Relaxed structures from a DFT study of these cases:
- MoOCl4 adsorbed on bare Pt(111)
- the reaction MoOCl4 → MoOCl3* + Cl* on bare Pt(111)

They can include metastable forms and reference structures, such as a clean host or a free molecule. Learned potentials proposed many of the starting structures, and made any amorphous part.

A slab (Cl4MoOPt64), relaxed in r2SCAN+rVV10 with the first 32 atoms held:
70
Lattice="11.1024 0 0 -5.5512 9.615 0 0 0 25" pbc="T T F"
Pt 0 1.602 6
Pt 2.776 1.602 6
Pt 5.551 1.602 6
Pt 8.327 1.602 6
Pt -1.388 4.006 6
Pt 1.388 4.006 6
Pt 4.163 4.006 6
Pt 6.939 4.006 6
Pt -2.776 6.41 6
Pt 0 6.41 6
Pt 2.776 6.41 6
Pt 5.551 6.41 6
Pt -4.163 8.814 6
Pt -1.388 8.814 6
Pt 1.388 8.814 6
Pt 4.163 8.814 6
Pt 1.388 0.801 8.266
Pt 4.163 0.801 8.266
Pt 6.939 0.801 8.266
Pt 9.715 0.801 8.266
Pt 0 3.205 8.266
Pt 2.776 3.205 8.266
Pt 5.551 3.205 8.266
Pt 8.327 3.205 8.266
Pt -1.388 5.609 8.266
Pt 1.388 5.609 8.266
Pt 4.163 5.609 8.266
Pt 6.939 5.609 8.266
Pt -2.776 8.012 8.266
Pt 0 8.012 8.266
Pt 2.776 8.012 8.266
Pt 5.551 8.012 8.266
Pt 2.776 0.017 10.487
Pt 5.568 0.009 10.496
Pt -1.383 2.4 10.482
Pt 1.391 2.429 10.515
Pt 4.164 2.418 10.492
Pt 6.95 2.416 10.497
Pt -2.768 4.835 10.52
Pt 0.011 4.82 10.51
Pt 5.557 4.818 10.502
Pt -1.37 7.221 10.502
Pt 4.17 7.202 10.522
Pt -5.544 9.607 10.482
Pt 2.764 4.821 10.571
Pt -4.12 7.209 10.557
Pt 1.416 7.224 10.55
Pt 2.767 9.604 10.552
Pt -1.403 3.983 12.737
Pt -1.401 8.879 12.73
Pt 0.006 1.589 12.769
Pt 2.797 1.622 12.783
Pt 8.351 1.637 12.79
Pt 5.558 1.658 12.768
Pt 4.22 4.01 12.788
Pt 6.956 4.019 12.789
Pt 0.023 6.431 12.791
Pt 5.605 6.428 12.788
Pt 4.227 8.85 12.79
Pt -4.149 8.854 12.797
Pt 1.39 3.992 12.852
Pt -2.717 6.441 12.903
Pt 2.856 6.436 12.882
Pt 1.408 8.891 12.858
Cl 0.782 4.021 15.183
Cl -2.01 6.431 15.178
Cl 0.781 8.848 15.182
Cl 3 6.438 15.317
Mo 0.611 6.436 15.381
O 0.225 6.429 17.002

A slab (Cl4MoOPt64), relaxed in r2SCAN+rVV10 with the first 32 atoms held:
70
Lattice="11.1024 0 0 -5.5512 9.615 0 0 0 25" pbc="T T F"
Pt 0 1.602 6
Pt 2.776 1.602 6
Pt 5.551 1.602 6
Pt 8.327 1.602 6
Pt -1.388 4.006 6
Pt 1.388 4.006 6
Pt 4.163 4.006 6
Pt 6.939 4.006 6
Pt -2.776 6.41 6
Pt 0 6.41 6
Pt 2.776 6.41 6
Pt 5.551 6.41 6
Pt -4.163 8.814 6
Pt -1.388 8.814 6
Pt 1.388 8.814 6
Pt 4.163 8.814 6
Pt 1.388 0.801 8.266
Pt 4.163 0.801 8.266
Pt 6.939 0.801 8.266
Pt 9.715 0.801 8.266
Pt 0 3.205 8.266
Pt 2.776 3.205 8.266
Pt 5.551 3.205 8.266
Pt 8.327 3.205 8.266
Pt -1.388 5.609 8.266
Pt 1.388 5.609 8.266
Pt 4.163 5.609 8.266
Pt 6.939 5.609 8.266
Pt -2.776 8.012 8.266
Pt 0 8.012 8.266
Pt 2.776 8.012 8.266
Pt 5.551 8.012 8.266
Pt 0 0.005 10.495
Pt 2.777 0.005 10.494
Pt 5.549 0.018 10.511
Pt 8.33 0.018 10.511
Pt 1.388 2.408 10.491
Pt -0.023 4.79 10.526
Pt 2.799 4.791 10.526
Pt 5.571 4.797 10.528
Pt 8.307 4.797 10.528
Pt -4.162 7.214 10.489
Pt -1.383 7.207 10.49
Pt 1.388 7.201 10.476
Pt 4.16 7.207 10.49
Pt 4.186 2.414 10.561
Pt 6.94 2.393 10.595
Pt 9.693 2.414 10.561
Pt 0.037 1.589 12.777
Pt 2.741 1.59 12.777
Pt 1.39 4.011 12.78
Pt 0.015 6.437 12.781
Pt 2.763 6.438 12.781
Pt -2.782 6.458 12.77
Pt 5.562 6.459 12.769
Pt -4.162 8.819 12.795
Pt -1.413 8.789 12.772
Pt 1.388 8.765 12.756
Pt 4.191 8.789 12.771
Pt 5.517 1.547 12.889
Pt 8.363 1.547 12.889
Pt -1.364 4.055 12.851
Pt 4.142 4.057 12.851
Pt 6.94 4.061 12.896
Cl -1.818 4.225 15.134
Cl 4.597 4.226 15.133
Mo 6.941 2.994 15.203
Cl 5.376 1.193 15.316
Cl 8.506 1.194 15.318
O 6.939 3.785 16.67

A slab (Cl4MoOPt64), relaxed in r2SCAN+rVV10 with the first 32 atoms held:
70
Lattice="11.1024 0 0 -5.5512 9.615 0 0 0 25" pbc="T T F"
Pt 0 1.602 6
Pt 2.776 1.602 6
Pt 5.551 1.602 6
Pt 8.327 1.602 6
Pt -1.388 4.006 6
Pt 1.388 4.006 6
Pt 4.163 4.006 6
Pt 6.939 4.006 6
Pt -2.776 6.41 6
Pt 0 6.41 6
Pt 2.776 6.41 6
Pt 5.551 6.41 6
Pt -4.163 8.814 6
Pt -1.388 8.814 6
Pt 1.388 8.814 6
Pt 4.163 8.814 6
Pt 1.388 0.801 8.266
Pt 4.163 0.801 8.266
Pt 6.939 0.801 8.266
Pt 9.715 0.801 8.266
Pt 0 3.205 8.266
Pt 2.776 3.205 8.266
Pt 5.551 3.205 8.266
Pt 8.327 3.205 8.266
Pt -1.388 5.609 8.266
Pt 1.388 5.609 8.266
Pt 4.163 5.609 8.266
Pt 6.939 5.609 8.266
Pt -2.776 8.012 8.266
Pt 0 8.012 8.266
Pt 2.776 8.012 8.266
Pt 5.551 8.012 8.266
Pt -0.001 0.032 10.478
Pt 2.795 0.012 10.499
Pt 8.307 0.011 10.499
Pt -1.389 2.427 10.486
Pt 1.389 2.427 10.486
Pt 4.185 2.401 10.535
Pt 6.918 2.401 10.533
Pt -2.774 4.818 10.491
Pt 0 4.848 10.525
Pt 2.774 4.818 10.491
Pt 5.551 4.816 10.501
Pt -4.161 7.226 10.489
Pt 1.377 7.234 10.549
Pt 4.161 7.226 10.489
Pt -1.376 7.234 10.551
Pt 0.001 9.605 10.649
Pt -4.21 8.862 12.737
Pt 4.208 8.863 12.736
Pt -0.001 1.664 12.789
Pt 2.731 1.681 12.763
Pt 8.369 1.68 12.762
Pt -1.396 4.039 12.785
Pt 1.395 4.039 12.785
Pt 4.152 4.075 12.789
Pt 6.949 4.075 12.788
Pt -2.814 6.427 12.766
Pt 2.813 6.427 12.764
Pt 5.551 6.445 12.782
Pt 5.55 1.714 12.901
Pt 0 6.434 12.871
Pt -1.448 8.883 12.899
Pt 1.442 8.883 12.902
Cl -2.316 8.849 15.206
Cl 2.353 8.839 15.204
Cl 5.571 1.627 15.296
Cl 0.01 6.454 15.272
Mo 0.018 8.844 15.663
O 0.021 8.836 17.317

A slab (Cl4MoOPt64), relaxed in r2SCAN+rVV10 with the first 32 atoms held:
70
Lattice="11.1024 0 0 -5.5512 9.615 0 0 0 25" pbc="T T F"
Pt 0 1.602 6
Pt 2.776 1.602 6
Pt 5.551 1.602 6
Pt 8.327 1.602 6
Pt -1.388 4.006 6
Pt 1.388 4.006 6
Pt 4.163 4.006 6
Pt 6.939 4.006 6
Pt -2.776 6.41 6
Pt 0 6.41 6
Pt 2.776 6.41 6
Pt 5.551 6.41 6
Pt -4.163 8.814 6
Pt -1.388 8.814 6
Pt 1.388 8.814 6
Pt 4.163 8.814 6
Pt 1.388 0.801 8.266
Pt 4.163 0.801 8.266
Pt 6.939 0.801 8.266
Pt 9.715 0.801 8.266
Pt 0 3.205 8.266
Pt 2.776 3.205 8.266
Pt 5.551 3.205 8.266
Pt 8.327 3.205 8.266
Pt -1.388 5.609 8.266
Pt 1.388 5.609 8.266
Pt 4.163 5.609 8.266
Pt 6.939 5.609 8.266
Pt -2.776 8.012 8.266
Pt 0 8.012 8.266
Pt 2.776 8.012 8.266
Pt 5.551 8.012 8.266
Pt 0.001 0.008 10.496
Pt 2.802 0.002 10.543
Pt -1.381 2.414 10.485
Pt 1.408 2.394 10.525
Pt 6.936 2.415 10.503
Pt -2.759 4.827 10.496
Pt 0.005 4.816 10.49
Pt 2.772 4.809 10.492
Pt 5.553 4.813 10.496
Pt -4.155 7.218 10.496
Pt 1.388 7.225 10.51
Pt 4.168 7.218 10.502
Pt -1.38 7.252 10.53
Pt 2.753 9.611 10.547
Pt 5.562 0.018 10.573
Pt 4.155 2.392 10.564
Pt -0.026 1.62 12.782
Pt 8.378 1.645 12.77
Pt 5.604 1.687 12.822
Pt -1.373 4.032 12.794
Pt 1.383 4.032 12.79
Pt 4.161 4.068 12.77
Pt 6.978 4.072 12.764
Pt -2.762 6.438 12.792
Pt -0.007 6.39 12.764
Pt 2.8 6.404 12.774
Pt 5.566 6.434 12.79
Pt -4.179 8.804 12.763
Pt 4.187 8.825 12.792
Pt 2.723 1.623 12.877
Pt 1.429 8.789 12.876
Pt -1.373 8.864 12.94
Cl 5.764 1.949 15.107
Cl 2.586 1.106 15.263
Cl 1.058 8.388 15.25
Mo -1.245 9.054 15.451
O -2.049 7.651 15.798
Cl 4.745 0.175 17.605

A slab (Cl4MoOPt64), relaxed in r2SCAN+rVV10 with the first 32 atoms held:
70
Lattice="11.1024 0 0 -5.5512 9.615 0 0 0 25" pbc="T T F"
Pt 0 1.602 6
Pt 2.776 1.602 6
Pt 5.551 1.602 6
Pt 8.327 1.602 6
Pt -1.388 4.006 6
Pt 1.388 4.006 6
Pt 4.163 4.006 6
Pt 6.939 4.006 6
Pt -2.776 6.41 6
Pt 0 6.41 6
Pt 2.776 6.41 6
Pt 5.551 6.41 6
Pt -4.163 8.814 6
Pt -1.388 8.814 6
Pt 1.388 8.814 6
Pt 4.163 8.814 6
Pt 1.388 0.801 8.266
Pt 4.163 0.801 8.266
Pt 6.939 0.801 8.266
Pt 9.715 0.801 8.266
Pt 0 3.205 8.266
Pt 2.776 3.205 8.266
Pt 5.551 3.205 8.266
Pt 8.327 3.205 8.266
Pt -1.388 5.609 8.266
Pt 1.388 5.609 8.266
Pt 4.163 5.609 8.266
Pt 6.939 5.609 8.266
Pt -2.776 8.012 8.266
Pt 0 8.012 8.266
Pt 2.776 8.012 8.266
Pt 5.551 8.012 8.266
Pt 2.781 0.003 10.48
Pt -1.386 2.4 10.488
Pt 1.385 2.421 10.515
Pt 4.16 2.428 10.54
Pt 6.935 2.402 10.499
Pt -2.778 4.811 10.488
Pt 0.007 4.811 10.549
Pt 5.537 4.806 10.511
Pt -1.375 7.2 10.515
Pt 4.127 7.19 10.525
Pt 6.933 7.214 10.482
Pt 0.02 9.599 10.54
Pt 2.767 9.604 10.511
Pt 5.55 9.608 10.482
Pt 2.753 4.803 10.569
Pt 1.372 7.194 10.569
Pt -0.02 1.569 12.772
Pt 2.767 1.556 12.778
Pt 5.545 1.599 12.783
Pt 8.331 1.617 12.774
Pt -1.439 3.976 12.767
Pt 4.2 3.996 12.849
Pt 6.953 4.003 12.774
Pt -2.815 6.409 12.772
Pt 5.585 6.443 12.765
Pt -4.164 8.814 12.792
Pt -1.433 8.83 12.777
Pt 4.209 8.827 12.765
Pt 1.397 8.851 12.849
Pt 1.362 3.947 12.884
Pt -0.064 6.418 12.884
Pt 2.823 6.438 12.895
Cl 4.136 4.483 15.127
Cl 1.791 8.553 15.127
Mo 1.881 5.892 15.197
Cl 1.115 3.64 15.32
Cl -0.451 6.359 15.319
O 2.581 6.298 16.654

A slab (Cl4MoOPt64), relaxed in r2SCAN+rVV10 with the first 32 atoms held:
70
Lattice="11.1024 0 0 -5.5512 9.615 0 0 0 25" pbc="T T F"
Pt 0 1.602 6
Pt 2.776 1.602 6
Pt 5.551 1.602 6
Pt 8.327 1.602 6
Pt -1.388 4.006 6
Pt 1.388 4.006 6
Pt 4.163 4.006 6
Pt 6.939 4.006 6
Pt -2.776 6.41 6
Pt 0 6.41 6
Pt 2.776 6.41 6
Pt 5.551 6.41 6
Pt -4.163 8.814 6
Pt -1.388 8.814 6
Pt 1.388 8.814 6
Pt 4.163 8.814 6
Pt 1.388 0.801 8.266
Pt 4.163 0.801 8.266
Pt 6.939 0.801 8.266
Pt 9.715 0.801 8.266
Pt 0 3.205 8.266
Pt 2.776 3.205 8.266
Pt 5.551 3.205 8.266
Pt 8.327 3.205 8.266
Pt -1.388 5.609 8.266
Pt 1.388 5.609 8.266
Pt 4.163 5.609 8.266
Pt 6.939 5.609 8.266
Pt -2.776 8.012 8.266
Pt 0 8.012 8.266
Pt 2.776 8.012 8.266
Pt 5.551 8.012 8.266
Pt 5.544 0.009 10.496
Pt 8.332 0.006 10.485
Pt -1.385 2.409 10.493
Pt 1.373 2.408 10.492
Pt 4.153 2.403 10.496
Pt 6.947 2.41 10.493
Pt -2.784 4.831 10.518
Pt -0.012 4.833 10.535
Pt 2.764 4.808 10.5
Pt 5.544 4.808 10.494
Pt -4.16 7.215 10.507
Pt 1.359 7.206 10.541
Pt 4.15 7.219 10.493
Pt -1.367 7.218 10.596
Pt -5.523 9.603 10.553
Pt -2.778 9.592 10.563
Pt -0.028 1.622 12.802
Pt 2.736 1.65 12.767
Pt 8.322 1.617 12.795
Pt 5.562 1.665 12.761
Pt -1.425 3.977 12.776
Pt 1.375 3.994 12.781
Pt 4.139 4.019 12.788
Pt 6.912 4.004 12.788
Pt -2.847 6.411 12.825
Pt 2.769 6.409 12.776
Pt 5.499 6.386 12.76
Pt 4.114 8.821 12.792
Pt -1.364 8.91 12.836
Pt 1.421 8.852 12.756
Pt -4.245 8.801 12.893
Pt -0.038 6.4 12.976
Cl -0.948 9.229 15.1
Mo -2.006 6.632 15.249
Cl -4.028 8.139 15.172
Cl 0.321 6.19 15.356
O -2.533 5.1 15.589
Cl -2.111 7.363 17.457

A slab (Cl4MoOPt64), relaxed in r2SCAN+rVV10 with the first 32 atoms held:
70
Lattice="11.1024 0 0 -5.5512 9.615 0 0 0 25" pbc="T T F"
Pt 0 1.602 6
Pt 2.776 1.602 6
Pt 5.551 1.602 6
Pt 8.327 1.602 6
Pt -1.388 4.006 6
Pt 1.388 4.006 6
Pt 4.163 4.006 6
Pt 6.939 4.006 6
Pt -2.776 6.41 6
Pt 0 6.41 6
Pt 2.776 6.41 6
Pt 5.551 6.41 6
Pt -4.163 8.814 6
Pt -1.388 8.814 6
Pt 1.388 8.814 6
Pt 4.163 8.814 6
Pt 1.388 0.801 8.266
Pt 4.163 0.801 8.266
Pt 6.939 0.801 8.266
Pt 9.715 0.801 8.266
Pt 0 3.205 8.266
Pt 2.776 3.205 8.266
Pt 5.551 3.205 8.266
Pt 8.327 3.205 8.266
Pt -1.388 5.609 8.266
Pt 1.388 5.609 8.266
Pt 4.163 5.609 8.266
Pt 6.939 5.609 8.266
Pt -2.776 8.012 8.266
Pt 0 8.012 8.266
Pt 2.776 8.012 8.266
Pt 5.551 8.012 8.266
Pt 2.776 0.043 10.501
Pt 8.327 0.026 10.489
Pt -1.391 2.435 10.489
Pt 6.942 2.434 10.489
Pt 1.378 2.456 10.492
Pt 4.174 2.455 10.492
Pt -2.776 4.854 10.496
Pt 0 4.862 10.515
Pt 2.776 4.865 10.506
Pt 5.551 4.862 10.514
Pt -4.153 7.247 10.549
Pt -1.399 7.247 10.549
Pt 1.364 7.252 10.542
Pt 4.187 7.251 10.543
Pt 0.032 0.023 10.553
Pt 5.519 0.024 10.553
Pt 2.776 1.797 12.746
Pt 8.327 1.709 12.798
Pt -0.023 1.76 12.8
Pt 5.574 1.76 12.801
Pt -1.387 4.076 12.759
Pt 1.397 4.127 12.79
Pt 4.155 4.127 12.789
Pt 6.937 4.075 12.758
Pt -2.776 6.456 12.843
Pt 2.776 6.535 12.804
Pt -4.212 9.022 12.823
Pt -1.34 9.022 12.823
Pt 1.422 8.958 12.809
Pt 4.129 8.959 12.808
Pt 0.025 6.533 12.867
Pt 5.528 6.535 12.869
Cl -2.776 8.974 14.813
Cl -0.397 6.434 15.243
Cl 5.951 6.431 15.242
Mo -2.773 5.992 15.31
O 8.33 4.348 15.54
Cl -2.776 6.896 17.428
